Relaxed crystal structures

Ga2GeTe (I-42d), relaxed in r2SCAN+rVV10:
{"group": "I-42d", "cell": {"a": 5.934, "c": 11.879}, "sites": [["Ga", "8d", 0.2056, 0.25, 0.125], ["Ge", "4a", 0, 0, 0], ["Te", "4b", 0, 0, 0.5]]}

Li2BeGe (F-43m), relaxed in r2SCAN+rVV10:
{"group": "F-43m", "cell": {"a": 5.79}, "sites": [["Ge", "4a", 0, 0, 0], ["Be", "4c", 0.25, 0.25, 0.25], ["Li", "4b", 0.5, 0.5, 0.5], ["Li", "4d", 0.75, 0.75, 0.75]]}

Ru2TiGe (Fm-3m), relaxed in r2SCAN+rVV10:
{"group": "Fm-3m", "cell": {"a": 6.024}, "sites": [["Ge", "4a", 0, 0, 0], ["Ti", "4b", 0.5, 0.5, 0.5], ["Ru", "8c", 0.25, 0.25, 0.25]]}

Ru2ZrGe (Fm-3m), relaxed in r2SCAN+rVV10:
{"group": "Fm-3m", "cell": {"a": 6.227}, "sites": [["Ge", "4a", 0, 0, 0], ["Zr", "4b", 0.5, 0.5, 0.5], ["Ru", "8c", 0.25, 0.25, 0.25]]}

Fe2TiGe (Fm-3m), relaxed in r2SCAN+rVV10:
{"group": "Fm-3m", "cell": {"a": 5.72}, "sites": [["Ge", "4a", 0, 0, 0], ["Ti", "4b", 0.5, 0.5, 0.5], ["Fe", "8c", 0.25, 0.25, 0.25]]}

Fe2TiGe (Fm-3m), relaxed in PBEsol:
{"group": "Fm-3m", "cell": {"a": 5.712}, "sites": [["Ge", "4a", 0, 0, 0], ["Ti", "4b", 0.5, 0.5, 0.5], ["Fe", "8c", 0.25, 0.25, 0.25]]}

Ru2HfGe (Fm-3m), relaxed in r2SCAN+rVV10:
{"group": "Fm-3m", "cell": {"a": 6.197}, "sites": [["Ge", "4a", 0, 0, 0], ["Hf", "4b", 0.5, 0.5, 0.5], ["Ru", "8c", 0.25, 0.25, 0.25]]}

Mn2MoGe (I4/mmm), relaxed in r2SCAN+rVV10:
{"group": "I4/mmm", "cell": {"a": 3.716, "c": 8.16}, "sites": [["Mn", "4d", 0, 0.5, 0.25], ["Mo", "2a", 0, 0, 0], ["Ge", "2b", 0, 0, 0.5]]}

BeGeAs2 (I-42d), relaxed in r2SCAN+rVV10:
{"group": "I-42d", "cell": {"a": 5.383, "c": 10.819}, "sites": [["Be", "4a", 0, 0, 0], ["Ge", "4b", 0, 0, 0.5], ["As", "8d", 0.2213, 0.25, 0.125]]}

Ru2TiGe (P4/mmm), relaxed in r2SCAN+rVV10:
{"group": "P4/mmm", "cell": {"a": 3.057, "c": 5.928}, "sites": [["Ti", "1a", 0, 0, 0], ["Ge", "1b", 0, 0, 0.5], ["Ru", "2h", 0.5, 0.5, 0.2549]]}

Ru2TiGe (P63/mmc), relaxed in r2SCAN+rVV10:
{"group": "P6_3/mmc", "cell": {"a": 4.14, "c": 8.108}, "sites": [["Ge", "2a", 0, 0, 0], ["Ti", "2c", "1/3", "2/3", 0.25], ["Ru", "4f", "1/3", "2/3", 0.5941]]}
